Relaxed structures: Fm-3m Al(111) on P63/mmc V2GaC(0001)

13 cells of Al(111) on 12 of V2GaC(0001), with [13-4] along [1-100]; the film is strained by −0.5% and −0.5% in the plane and +0.6% along its normal. The learned potential PET-MAD placed the film on the substrate, for up to three pairs of terminations. DFT then relaxed up to 6 Å on each side of the interface, with the rest of the substrate held and the rest of the film rigid, and the same atoms of each slab alone.

The interface (Al78C24Ga24V48), relaxed in r2SCAN+rVV10:
174
Lattice="0 10.0876 0 -8.7361 -5.0438 0 0 0 38.4" pbc="T T F"
Ga -5.823 -3.357 6.985
Ga -7.279 -0.835 6.985
Ga -4.367 -0.835 6.985
Ga -1.455 -0.835 6.985
Ga -5.823 1.686 6.985
Ga -2.911 1.686 6.985
Ga 0.001 1.686 6.985
Ga -7.279 4.208 6.985
Ga -4.367 4.208 6.985
Ga -1.455 4.208 6.985
Ga -2.911 6.73 6.985
Ga 0.001 6.73 6.985
V -7.28 -4.201 9.07
V -5.824 -1.679 9.07
V -2.912 -1.679 9.07
V -7.28 0.843 9.07
V -4.368 0.843 9.07
V -1.456 0.843 9.07
V -5.824 3.365 9.07
V -2.912 3.365 9.07
V 0 3.365 9.07
V -4.368 5.887 9.07
V -1.456 5.887 9.07
V 0 8.409 9.07
C -7.282 -2.519 10.171
C -4.37 -2.519 10.171
C -5.826 0.003 10.171
C -2.914 0.003 10.171
C -0.002 0.003 10.171
C -7.282 2.525 10.171
C -4.37 2.525 10.171
C -1.458 2.525 10.171
C -5.826 5.047 10.171
C -2.914 5.047 10.171
C -0.002 5.047 10.171
C -1.458 7.569 10.171
V -5.825 -3.36 11.273
V -7.281 -0.838 11.273
V -4.369 -0.838 11.273
V -1.457 -0.838 11.273
V -5.825 1.684 11.273
V -2.913 1.684 11.273
V -0.001 1.684 11.273
V -7.281 4.206 11.273
V -4.369 4.206 11.273
V -1.457 4.206 11.273
V -2.913 6.728 11.273
V -0.001 6.728 11.273
Ga -5.822 -1.683 13.347
Ga -7.278 0.854 13.349
Ga -0.01 3.362 13.35
Ga -7.289 -4.195 13.354
Ga -4.371 0.838 13.353
Ga -1.465 0.839 13.359
Ga -8.735 3.373 13.36
Ga -5.825 3.374 13.361
Ga -2.921 3.361 13.36
Ga -4.362 5.884 13.359
Ga -1.449 5.886 13.355
Ga -2.904 8.405 13.358
V -5.83 -3.366 15.441
V -4.367 -0.857 15.443
V -7.287 -0.834 15.421
V -8.722 1.701 15.45
V -5.819 1.695 15.444
V -2.938 1.676 15.45
V -1.466 4.206 15.441
V -2.892 6.713 15.449
V -1.454 -0.84 15.463
V -0.028 1.687 15.451
V -7.28 4.233 15.452
V -4.37 4.21 15.451
C -7.311 -2.496 16.509
C -8.711 0.018 16.515
C -5.825 -0.02 16.509
C -4.377 7.547 16.545
C -2.942 -0.043 16.561
C -0.025 0.042 16.583
C -7.256 2.542 16.555
C -4.386 2.509 16.57
C -1.484 2.53 16.559
C -2.891 5.045 16.57
C -5.84 5.079 16.573
C -1.407 7.567 16.582
V -5.864 -1.71 17.629
V -7.22 0.842 17.633
V -1.565 0.86 17.646
V -0.033 3.416 17.634
V -2.904 8.309 17.636
V -7.317 -4.11 17.676
V -4.405 0.79 17.671
V -8.653 3.426 17.65
V -5.807 3.416 17.668
V -2.95 3.36 17.665
V -4.345 5.872 17.665
V -1.387 5.868 17.669
Al -7.624 -2.306 19.848
Al -5.689 -0.33 19.836
Al -3.422 1.729 19.841
Al -6.385 2.163 19.843
Al -1.551 3.607 19.84
Al -4.354 4.271 19.824
Al -2.605 6.416 19.846
Al -5.151 7.048 19.835
Al -3.017 -0.839 19.948
Al -8.455 0.379 19.853
Al -7.039 4.709 19.855
Al -0.695 0.768 19.986
Al -0.513 8.032 20.043
Al -6.586 -3.494 22.176
Al -4.576 -1.52 22.183
Al -7.26 -0.763 22.181
Al -2.539 0.44 22.23
Al -5.242 1.191 22.17
Al -7.94 1.94 22.199
Al -0.527 2.342 22.202
Al -3.223 3.134 22.192
Al -5.904 3.882 22.192
Al -8.583 4.645 22.243
Al -1.226 5.052 22.183
Al -3.914 5.832 22.191
Al -1.924 7.774 22.248
Al -8.146 -3.879 24.51
Al -6.13 -1.939 24.51
Al -1.425 -0.775 24.51
Al -4.114 0.001 24.51
Al -6.801 0.777 24.51
Al -2.098 1.941 24.51
Al -4.785 2.717 24.51
Al -7.473 3.492 24.51
Al -0.081 3.881 24.51
Al -2.769 4.656 24.51
Al -5.457 5.432 24.51
Al -0.753 6.596 24.51
Al -3.442 7.372 24.51
Al -7.697 -2.327 26.82
Al -2.994 -1.163 26.82
Al -5.681 -0.387 26.82
Al -8.37 0.389 26.82
Al -0.977 0.777 26.82
Al -3.666 1.553 26.82
Al -6.354 2.329 26.82
Al -1.649 3.493 26.82
Al -4.338 4.268 26.82
Al -7.026 5.044 26.82
Al -2.321 6.208 26.82
Al -5.01 6.984 26.82
Al -0.305 8.148 26.82
Al -6.576 -3.494 29.125
Al -4.56 -1.554 29.125
Al -7.248 -0.778 29.125
Al -2.544 0.386 29.125
Al -5.232 1.162 29.125
Al -7.92 1.938 29.125
Al -0.528 2.326 29.125
Al -3.216 3.102 29.125
Al -5.904 3.878 29.125
Al -8.592 4.654 29.125
Al -1.2 5.042 29.125
Al -3.888 5.818 29.125
Al -1.872 7.757 29.125
Al -8.149 -3.883 31.45
Al -6.133 -1.943 31.45
Al -1.429 -0.779 31.45
Al -4.117 -0.003 31.45
Al -6.805 0.773 31.45
Al -2.101 1.937 31.45
Al -4.789 2.713 31.45
Al -7.477 3.489 31.45
Al -0.085 3.877 31.45
Al -2.773 4.652 31.45
Al -5.461 5.428 31.45
Al -0.757 6.593 31.45
Al -3.445 7.368 31.45

The strained slab of Fm-3m Al(111) alone (Al78), relaxed in r2SCAN+rVV10:
78
Lattice="0 10.0876 0 -8.7361 -5.0438 0 0 0 25.6" pbc="T T F"
Al -7.724 -2.296 7.037
Al -3.02 -1.132 7.037
Al -5.708 -0.356 7.037
Al -8.396 0.42 7.037
Al -1.004 0.807 7.037
Al -3.692 1.584 7.037
Al -6.38 2.359 7.037
Al -1.676 3.523 7.037
Al -4.364 4.299 7.037
Al -7.052 5.075 7.037
Al -2.348 6.239 7.037
Al -5.036 7.015 7.037
Al -0.332 8.179 7.037
Al -6.592 -3.467 9.368
Al -4.576 -1.527 9.368
Al -7.264 -0.751 9.368
Al -2.56 0.413 9.368
Al -5.248 1.189 9.368
Al -7.936 1.965 9.368
Al -0.544 2.353 9.368
Al -3.232 3.129 9.368
Al -5.92 3.905 9.368
Al -8.608 4.681 9.368
Al -1.216 5.069 9.368
Al -3.904 5.845 9.368
Al -1.888 7.785 9.368
Al -8.16 -3.849 11.645
Al -6.144 -1.909 11.645
Al -1.44 -0.745 11.645
Al -4.128 0.031 11.645
Al -6.816 0.807 11.645
Al -2.112 1.971 11.645
Al -4.8 2.747 11.645
Al -7.488 3.523 11.645
Al -0.096 3.911 11.645
Al -2.784 4.687 11.645
Al -5.472 5.463 11.645
Al -0.767 6.627 11.645
Al -3.456 7.403 11.645
Al -7.712 -2.297 13.955
Al -3.008 -1.133 13.955
Al -5.696 -0.357 13.955
Al -8.384 0.419 13.955
Al -0.992 0.807 13.955
Al -3.68 1.583 13.955
Al -6.368 2.359 13.955
Al -1.663 3.523 13.955
Al -4.352 4.299 13.955
Al -7.04 5.075 13.955
Al -2.336 6.239 13.955
Al -5.024 7.015 13.955
Al -0.32 8.179 13.955
Al -6.59 -3.464 16.26
Al -4.574 -1.524 16.26
Al -7.262 -0.748 16.26
Al -2.558 0.416 16.26
Al -5.246 1.192 16.26
Al -7.934 1.968 16.26
Al -0.542 2.356 16.26
Al -3.23 3.132 16.26
Al -5.918 3.908 16.26
Al -8.606 4.684 16.26
Al -1.214 5.072 16.26
Al -3.902 5.848 16.26
Al -1.886 7.788 16.26
Al -8.164 -3.853 18.585
Al -6.147 -1.913 18.585
Al -1.443 -0.749 18.585
Al -4.131 0.027 18.585
Al -6.819 0.803 18.585
Al -2.115 1.967 18.585
Al -4.803 2.743 18.585
Al -7.492 3.519 18.585
Al -0.099 3.907 18.585
Al -2.787 4.683 18.585
Al -5.475 5.459 18.585
Al -0.771 6.623 18.585
Al -3.459 7.399 18.585
